Relaxed structures from a DFT study of the reaction SiCl4(g) → SiCl3* + Cl* (dissociative adsorption) at two bonded surface atoms (bare Ge and bare Ge) on otherwise H-covered Ge(110)

They can include metastable forms and reference structures, such as a clean host or a free molecule. Learned potentials proposed many of the starting structures, and made any amorphous part.

A slab (Cl4Ge60H22Si), relaxed in r2SCAN+rVV10 with the first 24 atoms held:
87
Lattice="12.0007 0 0 0 11.3144 0 0 0 27.5" pbc="T T F"
H 0 0.889 6
H 4 0.889 6
H 8.001 0.889 6
H 2 3.354 6
H 6 3.354 6
H 10.001 3.354 6
H 0 6.546 6
H 4 6.546 6
H 8.001 6.546 6
H 2 9.011 6
H 6 9.011 6
H 10.001 9.011 6
Ge 0 0 7.257
Ge 4 0 7.257
Ge 8.001 0 7.257
Ge 2 4.243 7.257
Ge 6 4.243 7.257
Ge 10.001 4.243 7.257
Ge 0 5.657 7.257
Ge 4 5.657 7.257
Ge 8.001 5.657 7.257
Ge 2 9.9 7.257
Ge 6 9.9 7.257
Ge 10.001 9.9 7.257
Ge 4.006 1.414 9.236
Ge 7.992 1.412 9.24
Ge 11.997 1.414 9.236
Ge 1.999 2.817 9.23
Ge 5.999 2.834 9.238
Ge 9.996 2.825 9.235
Ge 0.002 7.079 9.228
Ge 4.002 7.073 9.241
Ge 8.002 7.074 9.237
Ge 2.004 8.487 9.236
Ge 6.002 8.485 9.239
Ge 10.001 8.491 9.239
Ge 0.012 0.01 11.235
Ge 4.01 0.002 11.229
Ge 7.99 0.002 11.241
Ge 5.999 4.244 11.231
Ge 9.997 4.248 11.218
Ge 2.008 4.256 11.211
Ge 4.004 5.668 11.247
Ge 7.996 5.663 11.23
Ge 11.999 5.663 11.216
Ge 2.01 9.905 11.225
Ge 5.992 9.876 11.247
Ge 10.001 9.917 11.225
Ge 0.003 1.431 13.233
Ge 4.036 1.419 13.22
Ge 7.995 1.429 13.229
Ge 2.032 2.825 13.233
Ge 10.006 2.835 13.207
Ge 6.01 2.867 13.245
Ge 7.995 7.061 13.236
Ge 11.987 7.117 13.177
Ge 5.97 8.446 13.248
Ge 2.008 8.491 13.216
Ge 9.97 8.503 13.211
Ge 3.949 6.997 13.306
Ge 2.23 4.635 14.86
Ge 0.04 5.662 15.143
Ge 5.939 4.327 15.199
Ge 10.039 4.262 15.172
Ge 8.015 5.619 15.201
Ge 1.995 9.919 15.19
Ge 5.995 9.906 15.202
Ge 9.992 9.919 15.189
Ge 4 11.299 15.19
Ge 7.992 11.302 15.193
Ge 11.994 11.3 15.192
Ge 4.106 5.969 15.643
H 3.996 0.895 16.436
H 11.981 0.878 16.448
H 6.043 3.379 16.418
H 10.081 3.355 16.415
H 8.055 6.537 16.44
H 0.078 6.579 16.381
H 1.995 9.023 16.444
H 10.001 9.019 16.439
H 7.988 0.873 16.454
H 6.002 9.037 16.473
Cl 1.792 3.018 17.803
Cl 2.127 6.111 18.936
Cl 11.185 4.618 19.062
Si 1.181 4.352 19.215
Cl 1.633 3.607 21.038

A slab (Cl4Ge60H22Si), relaxed in r2SCAN+rVV10 with the first 24 atoms held:
87
Lattice="12.0007 0 0 0 11.3144 0 0 0 27.5" pbc="T T F"
H 0 0.889 6
H 4 0.889 6
H 8.001 0.889 6
H 2 3.354 6
H 6 3.354 6
H 10.001 3.354 6
H 0 6.546 6
H 4 6.546 6
H 8.001 6.546 6
H 2 9.011 6
H 6 9.011 6
H 10.001 9.011 6
Ge 0 0 7.257
Ge 4 0 7.257
Ge 8.001 0 7.257
Ge 2 4.243 7.257
Ge 6 4.243 7.257
Ge 10.001 4.243 7.257
Ge 0 5.657 7.257
Ge 4 5.657 7.257
Ge 8.001 5.657 7.257
Ge 2 9.9 7.257
Ge 6 9.9 7.257
Ge 10.001 9.9 7.257
Ge 4.006 1.413 9.236
Ge 7.992 1.412 9.24
Ge 11.998 1.414 9.237
Ge 2 2.816 9.23
Ge 5.999 2.832 9.235
Ge 9.997 2.825 9.237
Ge 0.003 7.078 9.228
Ge 4.002 7.073 9.243
Ge 8.003 7.075 9.236
Ge 2.005 8.487 9.237
Ge 6.002 8.485 9.239
Ge 10.002 8.49 9.238
Ge 0.015 0.01 11.237
Ge 4.011 0.002 11.23
Ge 7.991 0.001 11.24
Ge 5.999 4.243 11.226
Ge 9.999 4.247 11.223
Ge 2.007 4.254 11.21
Ge 0 5.662 11.216
Ge 4.004 5.666 11.25
Ge 7.997 5.661 11.226
Ge 2.013 9.904 11.227
Ge 5.992 9.875 11.248
Ge 10.002 9.918 11.223
Ge 0.004 1.429 13.237
Ge 4.038 1.418 13.222
Ge 7.996 1.428 13.228
Ge 2.032 2.822 13.232
Ge 10.008 2.834 13.217
Ge 6.012 2.865 13.237
Ge 7.995 7.061 13.228
Ge 11.989 7.119 13.174
Ge 5.969 8.443 13.249
Ge 2.012 8.49 13.219
Ge 9.97 8.5 13.203
Ge 3.949 6.99 13.315
Ge 2.233 4.63 14.861
Ge 0.047 5.668 15.139
Ge 5.953 4.319 15.193
Ge 10.046 4.27 15.178
Ge 8.02 5.624 15.193
Ge 2 9.918 15.194
Ge 5.995 9.904 15.202
Ge 9.987 9.911 15.181
Ge 4.003 11.301 15.196
Ge 7.991 11.299 15.191
Ge 11.991 11.287 15.189
Ge 4.114 5.953 15.655
H 4.005 0.896 16.442
H 6.083 3.358 16.396
H 10.089 3.387 16.44
H 8.051 6.544 16.43
H 0.083 6.583 16.377
H 2 9.022 16.447
H 9.993 9.012 16.432
H 7.99 0.867 16.454
H 11.959 0.854 16.451
H 6.002 9.034 16.474
Cl 1.492 2.942 17.63
Cl 4.383 3.797 18.972
Cl 1.86 5.938 18.987
Si 2.382 3.995 19.129
Cl 1.752 3.239 20.894
